Relaxed surfaces of TlBi2K2F10 (P4/m)

Miller indices refer to the conventional cell with roughly a = 8.8 Å, c = 6.3 Å. A slab's termination, or an adsorbate's site, needn't be the most stable one. Unless it was free, the lattice is the bulk crystal's, which may come from another functional.

A (121) slab (16 Bi, 80 F, 16 K and 8 Tl atoms), relaxed in r2SCAN:
120
Lattice="10.8502 0 0 -3.5704 13.5356 0 0 0 27.6884" pbc="T T F"
F 9.492 4.135 7.777
F 3.388 5.827 7.895
F 6.434 6.872 7.883
F 0.312 8.934 7.891
F 5.847 3.612 8.027
F 3.679 9.732 7.984
F -2.719 11.759 7.977
F 9.081 0.658 8.05
F 1.362 1.484 8.079
F 0.851 12.46 8.146
Tl -1.702 6.824 8.366
K 6.241 9.511 8.629
K 3.447 12.287 8.647
K 4.009 1.486 8.716
K 1.202 4.076 8.669
Bi 8.183 2.85 8.893
Bi 2.301 8.315 8.852
Bi -0.625 11.052 8.887
Tl 0.109 0.084 9.019
Bi 5.187 5.515 9.027
F 1.658 10.268 9.62
F 10.144 2.407 9.742
F 7.688 4.867 9.664
F 0.693 6.461 9.728
F 4.446 7.682 9.658
F -2.192 9.302 9.729
F 5.973 12.027 9.712
F -1.277 13.033 9.703
F 6.433 1.092 9.753
F 3.599 3.868 9.964
F 2.231 8.124 11.081
F -0.597 10.892 11.081
F 0.095 0.135 11.227
F 7.935 2.726 11.19
F -1.587 7.057 11.285
F 3.642 12.418 11.321
F 4.261 1.683 11.406
F 1.368 4.355 11.408
F 6.428 9.743 11.353
F 5.098 5.417 11.51
Bi 6.414 1.138 12.026
Bi 0.686 6.424 12.037
Bi -2.231 9.156 12.066
Bi 5.812 11.948 12.129
Tl 3.622 3.856 12.188
K -0.332 2.52 12.306
K 7.617 5.189 12.27
K 4.681 7.935 12.26
Tl 1.867 10.602 12.294
K -1.045 13.38 12.272
F 8.662 0.556 12.715
F 5.765 3.217 12.823
F 2.837 5.942 12.806
F -0.096 8.641 12.795
F -2.797 11.376 12.779
F 2.262 2.4 13.134
F -0.742 5.009 13.12
F 7.191 7.655 13.16
F 4.428 10.443 13.161
F 1.401 13.101 13.2
F 6.491 1.19 14.528
F 3.729 3.979 14.528
F 5.948 12.069 14.489
F 0.811 6.625 14.568
F -2.192 9.234 14.555
F 2.867 0.257 14.91
F 0.166 2.992 14.893
F 8.082 5.692 14.882
F 5.154 8.417 14.865
F 2.258 11.078 14.973
Tl 9.053 1.031 15.395
K 6.238 3.699 15.428
K 3.302 6.444 15.419
K 0.401 9.114 15.383
K -2.456 11.789 15.416
Tl 7.298 7.778 15.5
Bi 2.3 2.478 15.623
Bi 1.537 13.221 15.56
Bi -0.616 5.21 15.651
Bi 4.505 10.496 15.663
F 5.822 6.217 16.178
F 4.492 1.89 16.335
F -1.298 7.278 16.281
F 6.659 9.951 16.283
F 1.656 4.577 16.403
F 3.707 12.752 16.367
F 2.985 8.907 16.499
F -0.025 11.499 16.462
F 0.666 0.742 16.607
F 8.689 3.51 16.608
F 7.321 7.765 17.724
F 0.775 9.227 17.947
F 4.486 10.541 17.936
F 2.261 2.332 17.959
F 6.473 3.952 18.03
F -0.624 5.172 17.961
F 3.231 6.766 18.024
F -2.224 12.137 17.985
F 1.377 13.143 17.976
F 9.262 1.366 18.069
Bi 5.733 6.119 18.662
Tl -0.039 11.55 18.669
Bi 0.694 0.582 18.802
Bi 8.619 3.319 18.836
Bi 2.737 8.784 18.795
K -1.132 7.558 19.019
K 6.91 10.147 18.973
K 3.902 12.883 19.041
K 4.678 2.122 19.059
Tl 1.771 4.809 19.322
F 6.498 12.709 19.542
F -1.293 10.15 19.61
F 1.839 10.976 19.638
F 7.241 1.902 19.704
F 5.073 8.022 19.661
F -0.782 13.41 19.712
F -0.243 2.7 19.797
F 4.486 4.762 19.805
F 7.532 5.807 19.794
F 1.427 7.499 19.912

A (111) slab (12 Bi, 60 F, 12 K and 6 Tl atoms), relaxed in r2SCAN with the first 35 atoms held:
90
Lattice="10.8502 0 0 3.6399 10.2215 0 0 0 28.9961" pbc="T T F"
F 10.812 6.864 12.213
F 10.819 0.741 12.35
F 3.632 1.799 12.308
F 7.149 5.806 12.255
Tl 12.635 8.913 12.282
Bi 8.627 7.604 12.687
F 2.913 4.269 13.149
F 10.093 9.485 13.141
F 10.035 3.252 13.232
K 4.67 6.33 13.154
F 6.43 8.362 13.232
Bi 11.573 5.037 13.618
F 5.718 1.819 14.033
K 7.53 3.805 14.04
F 9.309 5.804 14.043
F 13.04 6.833 14.025
F 2.142 0.748 14.123
Tl 3.57 2.519 14.498
F 4.999 4.29 14.873
K 10.461 1.232 14.956
F 1.423 3.218 14.963
F 8.591 8.425 14.971
F 12.322 9.455 14.953
Bi 6.418 0.001 15.378
F 4.228 0.768 15.847
F 7.956 1.786 15.764
F 4.351 6.896 15.764
K 6.111 8.929 15.842
F 11.538 5.773 15.855
Bi 13.004 7.654 16.309
F 7.172 4.296 16.646
F 3.509 3.239 16.688
Tl 8.996 6.346 16.715
F 3.632 9.453 16.741
F 10.819 8.395 16.783
F 10.816 8.437 7.562
F 6.676 6.452 8.603
Bi 11.705 10.113 8.556
F 6.084 0.677 8.715
K 8.283 8.732 8.715
F 10.032 1.778 8.779
F 13.531 8.822 9.063
Bi 4.446 7.456 9.281
F 2.771 6.108 9.4
F 9.268 4.36 9.494
K 11.069 6.365 9.53
F 5.854 9.3 9.646
F 5.872 3.508 9.697
F 10.911 8.944 10.116
Tl 7.258 5.025 10.159
K 3.273 3.776 10.431
F 1.575 1.761 10.477
F 8.62 6.849 10.489
F 5.087 5.865 10.636
F 8.523 0.875 10.656
Bi 10.073 2.544 10.783
K 6.041 1.291 11.288
F 4.212 8.189 11.273
F 7.965 9.469 11.349
F 11.649 4.414 11.366
F 7.933 3.311 11.48
Bi 2.152 0.063 11.783
Bi 4.945 4.963 17.032
F 10.059 1.766 17.479
K 11.952 3.787 17.64
F 6.421 0.761 17.784
F 2.93 5.801 17.77
F 6.44 6.926 17.976
Bi 7.986 2.464 18.071
K 3.845 1.195 18.432
F 5.695 9.379 18.392
F 9.517 4.163 18.499
F 13.018 8.474 18.556
F 5.406 3.394 18.662
Tl 10.774 0.02 18.813
F 10.575 6.444 19.006
F 1.281 1.565 19.264
F 8.791 0.791 19.499
K 10.62 8.995 19.468
F 8.093 9.079 19.525
Bi 6.332 7.858 19.872
F 4.99 5.989 20.008
F 7.738 3.276 20.23
F 11.941 4.451 20.27
K 2.483 6.639 20.339
F 7.938 6.358 20.391
Bi 9.955 5.173 20.529
F 4.099 8.892 20.464
Tl 5.619 3.871 21.101
F 10.871 6.8 21.567

A (211) slab (16 Bi, 80 F, 16 K and 8 Tl atoms), relaxed in r2SCAN with the first 44 atoms held:
120
Lattice="10.8502 0 0 3.5704 13.5356 0 0 0 28.9506" pbc="T T F"
F 4.951 7.418 12.108
F 4.316 12.741 12.083
F 2.913 0.976 12.504
Bi 4.987 5.021 12.489
F 7.179 9.192 12.475
K 6.821 11.844 12.477
F 4.999 2.674 12.805
F 9.352 10.935 12.798
K 7.53 1.765 13.126
F 7.172 4.417 13.128
Bi 9.364 8.589 13.114
F 11.438 12.634 13.099
F 10.035 0.869 13.52
F 9.4 6.192 13.495
K 11.88 5.242 13.828
F 11.561 7.912 13.757
Bi 13.628 12.029 13.765
F 1.423 2.563 13.875
F 2.814 9.695 14.073
F 3.509 4.262 14.175
F 5.042 11.469 14.44
Tl 3.57 1.976 14.475
F 5.669 6.018 14.51
Tl 5.356 8.744 14.475
F 7.202 13.226 14.775
F 7.898 7.793 14.877
F 5.718 1.389 15.076
K 9.681 12.245 15.123
Bi 7.933 5.458 15.185
F 10 9.576 15.193
F 7.956 3.083 15.431
F 12.161 11.296 15.455
K 10.461 2.187 15.825
Bi 12.198 8.899 15.837
F 3.539 13.07 15.822
F 10.123 4.854 15.852
F 2.142 1.278 16.146
F 12.209 6.552 16.153
F 4.228 2.976 16.446
K 3.89 5.643 16.473
F 3.532 8.295 16.476
Bi 5.724 12.467 16.462
F 5.76 10.07 16.843
F 6.395 4.747 16.867
F 5.92 11.695 7.554
Tl 1.875 1.671 7.678
F 3.01 4.014 7.941
F 4.19 0.548 8.114
K 5.634 4.899 8.382
F 9.807 3.034 8.607
F 7.166 7.171 8.556
Bi 7.732 11.943 8.619
K 9.856 8.333 9.003
F 10.172 10.837 9.16
Bi 8.621 1.35 9.277
F 7.063 2.867 9.368
F 3.634 6.414 9.374
K 3.934 11.654 9.53
F 7.462 9.922 9.643
F 12.309 12.425 9.634
F 10.82 0.716 9.714
F 11.669 6.64 9.718
Bi 2.223 4.917 9.832
F 6.319 12.619 9.991
F 2.177 2.243 10.123
F 4.648 9.289 10.061
Bi 6.42 8.072 10.426
K 4.733 1.517 10.461
F 4.228 4.045 10.54
Tl 9.06 4.894 10.551
F 8.75 12.443 10.659
F 7.191 0.53 10.844
F 6.398 5.649 10.806
F 9.214 2.165 11.148
Tl 10.828 11.654 11.076
F 8.711 7.572 11.168
K 2.474 8.359 11.353
F 10.8 9.337 11.435
F 11.378 3.846 11.617
Bi 0.789 1.586 11.747
F 12.974 11.025 11.833
F 2.736 5.734 11.921
Bi 6.41 2.459 17.026
K 8.249 8.98 17.124
F 8.059 11.673 17.112
F 10.566 13.019 17.295
F 8.628 6.304 17.489
F 8.888 1.089 17.614
F 10.763 8.184 17.554
Tl 10.799 5.898 17.726
Tl 12.591 12.371 17.83
F 12.732 10.164 17.883
F 3.913 11.758 18.081
F 0.491 1.223 18.375
F 10.524 3.749 18.379
F 2.044 5.232 18.413
Bi 4.401 9.255 18.508
F 5.23 1.315 18.635
K 2.763 2.447 18.57
F 6.609 13.185 18.567
F 4.285 6.804 18.692
F 7.586 3.194 18.836
F 6.351 8.423 18.984
Bi 8.777 12.458 19.04
K 6.719 5.674 19.356
F 8.746 10.253 19.377
F 11.088 11.736 19.415
Bi 9.805 2.018 19.534
F 4.268 4.345 19.738
F 10.858 6.497 19.767
F 13.219 13.318 19.821
K 11.161 9.174 19.887
F 2.768 8.286 20.068
Bi 3.125 6.04 20.299
F 5.033 10.408 20.296
K 4.946 12.973 20.502
F 0.631 2.01 20.882
F 7.565 12.149 20.891
F 4.898 6.569 21.288
Tl 7.156 9.611 21.252

A (201) slab (12 Bi, 60 F, 12 K and 6 Tl atoms), relaxed in r2SCAN with the first 31 atoms held:
90
Lattice="8.845 0 0 0 15.3691 0 0 0 27.0194" pbc="T T F"
Tl 4.422 5.164 11.701
F 2.615 7.206 12.006
F 8.006 10.34 12.04
Bi 5.352 1.049 12.088
F 3.497 2.615 12.118
F 7.124 14.849 12.084
K 6.221 12.34 12.424
F 0 6.631 12.734
Bi 7.107 8.268 12.75
F 4.422 14.316 12.734
F 0.839 2.091 12.843
F 5.348 9.835 12.778
K 7.961 4.129 13.172
Tl 0 0.049 13.51
F 6.23 6.14 13.52
F 2.615 9.327 13.499
F 1.721 13.884 13.455
F 7.124 1.584 13.564
K 0.884 11.338 13.848
F 3.497 5.633 14.241
F 8.006 13.376 14.177
F 4.422 1.151 14.285
Bi 1.738 7.199 14.27
F 0 8.836 14.285
K 2.624 3.127 14.595
F 1.721 0.618 14.936
F 5.348 12.852 14.902
Bi 3.493 14.418 14.931
F 0.839 5.127 14.979
F 6.23 8.262 15.013
Tl 4.422 10.303 15.318
F 6.964 12.783 7.438
F 8.43 4.657 8.196
F 7.443 9.96 8.466
Bi 5.661 11.629 8.559
K 6.377 7.536 8.762
F 0.048 1.781 9.069
F 4.491 9.188 9.149
F 0.832 12.144 9.236
F 4.971 13.496 9.185
Bi 7.237 3.342 9.342
K 7.851 14.51 9.342
F 1.756 8.894 9.681
F 2.522 3.95 9.93
F 6.268 1.066 10.043
F 6.534 5.301 9.963
Tl 0.114 10.34 10.023
K 0.947 6.182 10.079
F 7.079 11.959 10.076
F 3.48 0.628 10.478
F 8.099 8.281 10.582
Bi 1.794 2.062 10.723
F 4.449 11.346 10.665
K 2.728 13.441 10.723
F 8.729 3.759 10.785
Bi 3.566 9.311 11.168
F 5.426 7.733 11.272
F 1.83 10.9 11.419
F 0.806 15.295 11.403
F 6.197 3.141 11.54
F 8.018 0.13 15.642
F 7.029 4.588 15.608
Bi 5.327 6.206 15.695
F 2.572 12.447 15.695
F 3.517 7.725 15.805
K 6.27 2.071 16.053
F 0.139 11.654 16.316
Bi 7.086 13.362 16.27
F 4.369 3.967 16.365
F 0.777 7.185 16.521
F 5.456 14.833 16.764
K 7.905 9.257 16.913
F 1.902 3.353 16.979
Tl 8.753 5.165 16.995
F 6.331 11.495 17.115
F 2.76 14.705 17.17
F 7.083 6.617 17.279
F 2.366 10.19 17.277
K 0.74 1.011 17.547
F 8.117 3.322 17.749
Bi 1.571 12.108 17.795
F 4.342 6.055 17.876
F 8.788 13.731 17.949
F 4.932 2.261 18.273
Bi 3.421 3.845 18.35
K 2.565 7.839 18.26
F 1.436 5.419 18.559
F 0.339 10.841 18.913
Tl 4.2 0.038 19.075
F 2.513 2.006 19.221
